Relaxed crystal structures

Ga4SiS4 (I-4), relaxed in r2SCAN:
{"group": "I-4", "cell": {"a": 8.519, "c": 5.452}, "sites": [["Si", "2a", 0, 0, 0], ["Ga", "8g", 0.1952, 0.8945, 0.258], ["S", "8g", 0.3999, 0.8051, 1.0122]]}

NiGa4SiS4 (I-4), relaxed in r2SCAN:
{"group": "I-4", "cell": {"a": 8.496, "c": 5.378}, "sites": [["Si", "2a", 0, 0, 0], ["Ni", "2c", 0, 0.5, 0.25], ["Ga", "8g", 0.1984, 0.8962, 0.2566], ["S", "8g", 0.4053, 0.8143, 0.9963]]}

ZnNiGa2S4 (I-4), relaxed in r2SCAN:
{"group": "I-4", "cell": {"a": 5.293, "c": 10.564}, "sites": [["Zn", "2a", 0, 0, 0], ["Ga", "2b", 0, 0, 0.5], ["Ga", "2c", 0, 0.5, 0.25], ["Ni", "2d", 0, 0.5, 0.75], ["S", "8g", 0.2378, 0.2577, 0.6311]]}

Zn4GaAsS4 (I-4), relaxed in r2SCAN:
{"group": "I-4", "cell": {"a": 8.64, "c": 5.458}, "sites": [["As", "2a", 0, 0, 0], ["Ga", "2c", 0, 0.5, 0.25], ["Zn", "8g", 0.1988, 0.9001, 0.2479], ["S", "8g", 0.4048, 0.8058, 0.9961]]}

CuGa5S4 (I-4), relaxed in r2SCAN:
{"group": "I-4", "cell": {"a": 8.675, "c": 5.49}, "sites": [["Ga", "2a", 0, 0, 0], ["Cu", "2c", 0, 0.5, 0.25], ["Ga", "8g", 0.1942, 0.898, 0.2539], ["S", "8g", 0.402, 0.8092, 0.0068]]}
